Relaxed structures: P42/mnm CoF2(100) on Pnma CaSnO3(100)

3 cells of CoF2(100) on 1 of CaSnO3(100), with [01-1] along [001]; the film is strained by +1.0% and −2.6% in the plane and +1.3% along its normal. The learned potential PET-MAD placed the film on the substrate, for up to three pairs of terminations. DFT then relaxed up to 6 Å on each side of the interface, with the rest of the substrate held and the rest of the film rigid, and the same atoms of each slab alone.

The interface (14 Ca, 24 Co, 48 F, 42 O and 14 Sn atoms), relaxed in r2SCAN+rVV10:
142
Lattice="5.5101 0 0 0 7.8854 0 0 0 51.84" pbc="T T F"
O 3.823 0.141 6.724
O 3.823 3.803 6.723
O 0.665 1.971 7.382
Ca 2.985 5.915 7.359
Ca 2.873 1.973 7.743
Sn 5.473 0.09 7.768
Sn 5.473 3.852 7.767
O 5.249 5.913 7.809
O 1.73 4.329 8.711
O 1.729 7.498 8.713
O 4.532 0.382 9.524
O 4.531 3.558 9.522
O 2.195 1.971 10.234
Ca 0.1 5.914 10.211
Sn 2.762 0.019 10.483
Sn 2.761 3.922 10.483
O 3.309 5.913 10.648
Ca 5.467 1.971 10.878
O 1.115 4.371 11.653
O 1.115 7.458 11.654
O 3.842 0.425 12.207
O 3.842 3.517 12.207
Ca 2.678 5.914 13.042
O 0.57 1.971 13.131
Sn 0 0 13.348
Sn 0 3.943 13.348
O 4.94 5.914 13.566
Ca 2.832 1.971 13.654
O 1.668 4.368 14.489
O 1.668 7.46 14.489
O 4.423 0.425 15.049
O 4.423 3.517 15.049
Ca 0.077 5.914 15.884
O 2.185 1.971 15.972
Sn 2.755 0 16.19
Sn 2.755 3.943 16.19
O 3.325 5.914 16.407
Ca 5.433 1.971 16.496
O 1.087 4.368 17.331
O 1.087 7.46 17.331
O 3.842 0.425 17.89
O 3.842 3.517 17.89
Ca 2.678 5.914 18.725
O 0.57 1.971 18.814
Sn 0 0 19.031
Sn 0 3.943 19.031
O 4.94 5.914 19.249
Ca 2.832 1.971 19.337
O 1.668 4.368 20.172
O 1.668 7.46 20.172
O 4.418 0.423 20.723
O 4.424 3.518 20.739
Ca 0.072 5.93 21.537
O 2.199 1.978 21.657
Sn 2.754 3.953 21.868
Sn 2.765 7.884 21.884
O 3.329 5.916 22.093
Ca 5.441 1.95 22.158
O 1.065 4.393 22.962
O 1.07 7.469 22.957
O 3.841 0.46 23.585
O 3.761 3.569 23.638
O 0.507 1.997 24.434
Ca 2.641 5.865 24.452
Sn 5.484 4.004 24.637
Sn 0.028 7.855 24.669
O 4.854 5.95 24.894
Ca 2.708 1.989 25.041
O 1.707 7.527 25.753
O 1.516 4.324 25.873
F 4.479 0.677 26.308
F 4.37 3.507 26.376
F 2.35 1.81 27.225
Co 2.256 7.649 27.544
Co 0.817 4.698 27.57
Co 4.256 2.055 27.821
F 2.331 5.75 28.382
F 0.324 3.038 28.582
F 3.826 0.34 28.782
F 5.081 5.638 28.892
F 1.146 0.42 29.049
F 3.223 3.06 29.215
Co 3.39 4.895 29.928
Co 1.506 2.243 29.997
Co 5.157 7.435 30.002
F 1.685 4.121 30.848
F 5.37 1.432 30.914
F 3.556 6.628 30.927
F 2.611 1.431 31.425
F 4.456 4.082 31.424
F 0.795 6.697 31.425
Co 4.268 2.24 32.339
Co 0.595 4.868 32.339
Co 2.432 7.496 32.339
F 4.072 0.415 33.263
F 0.398 3.044 33.263
F 2.235 5.672 33.263
F 1.317 0.415 33.763
F 3.154 3.044 33.763
F 4.991 5.672 33.763
Co 1.513 2.239 34.686
Co 3.35 4.867 34.686
Co 5.187 7.495 34.686
F 5.385 1.433 35.609
F 1.711 4.062 35.609
F 3.548 6.69 35.609
F 2.629 1.434 36.109
F 4.465 4.063 36.109
F 0.792 6.691 36.109
Co 4.268 2.24 37.032
Co 0.595 4.868 37.032
Co 2.432 7.496 37.032
F 4.072 0.415 37.956
F 0.398 3.044 37.956
F 2.235 5.672 37.956
F 1.317 0.415 38.457
F 3.154 3.044 38.457
F 4.991 5.672 38.457
Co 1.513 2.239 39.38
Co 3.35 4.867 39.38
Co 5.187 7.495 39.38
F 5.358 1.455 40.28
F 1.685 4.083 40.28
F 3.521 6.712 40.28
F 2.6 1.458 40.853
F 4.437 4.087 40.853
F 0.763 6.715 40.853
Co 4.273 2.239 41.749
Co 0.599 4.867 41.749
Co 2.436 7.496 41.749
F 4.141 0.369 42.613
F 0.468 2.997 42.613
F 2.304 5.626 42.613
F 1.425 0.335 43.287
F 3.262 2.964 43.287
F 5.098 5.592 43.287
Co 1.482 2.273 44.154
Co 3.319 4.902 44.154
Co 5.155 7.53 44.154
F 0.087 1.299 45.094
F 1.924 3.928 45.094
F 3.761 6.556 45.094

The strained slab of P42/mnm CoF2(100) alone (24 Co and 48 F atoms), relaxed in r2SCAN+rVV10:
72
Lattice="5.5101 0 0 0 7.8854 0 0 0 32" pbc="T T F"
F 2.83 1.312 6.764
F 4.664 3.942 6.766
F 0.992 6.568 6.765
Co 4.245 2.274 7.707
Co 0.571 4.902 7.708
Co 2.408 7.53 7.706
F 4.176 0.349 8.58
F 0.503 2.977 8.579
F 2.34 5.605 8.579
F 1.384 0.372 9.251
F 3.221 3 9.251
F 5.058 5.628 9.253
Co 1.522 2.236 10.115
Co 3.359 4.864 10.115
Co 5.196 7.493 10.115
F 5.357 1.455 11.003
F 1.685 4.085 11.004
F 3.522 6.711 11.005
F 2.608 1.452 11.584
F 4.444 4.08 11.584
F 0.771 6.708 11.583
Co 4.269 2.24 12.478
Co 0.595 4.868 12.478
Co 2.432 7.497 12.478
F 4.072 0.416 13.402
F 0.399 3.044 13.402
F 2.236 5.673 13.402
F 1.318 0.416 13.903
F 3.154 3.044 13.903
F 4.991 5.673 13.903
Co 1.514 2.239 14.825
Co 3.35 4.867 14.825
Co 5.187 7.496 14.825
F 5.385 1.433 15.749
F 1.712 4.062 15.749
F 3.548 6.69 15.749
F 2.629 1.435 16.249
F 4.466 4.063 16.249
F 0.792 6.692 16.249
Co 4.269 2.24 17.172
Co 0.595 4.868 17.172
Co 2.432 7.497 17.172
F 4.072 0.416 18.096
F 0.399 3.044 18.096
F 2.236 5.673 18.096
F 1.318 0.416 18.596
F 3.154 3.044 18.596
F 4.991 5.673 18.596
Co 1.514 2.239 19.519
Co 3.35 4.867 19.519
Co 5.187 7.496 19.519
F 5.358 1.455 20.419
F 1.685 4.084 20.419
F 3.522 6.712 20.419
F 2.6 1.458 20.992
F 4.437 4.087 20.992
F 0.764 6.715 20.992
Co 4.273 2.239 21.888
Co 0.6 4.868 21.888
Co 2.437 7.496 21.888
F 4.141 0.369 22.752
F 0.468 2.998 22.752
F 2.305 5.626 22.752
F 1.425 0.336 23.426
F 3.262 2.964 23.426
F 5.099 5.593 23.426
Co 1.482 2.274 24.293
Co 3.319 4.902 24.293
Co 5.156 7.531 24.293
F 0.088 1.3 25.234
F 1.924 3.928 25.234
F 3.761 6.557 25.234
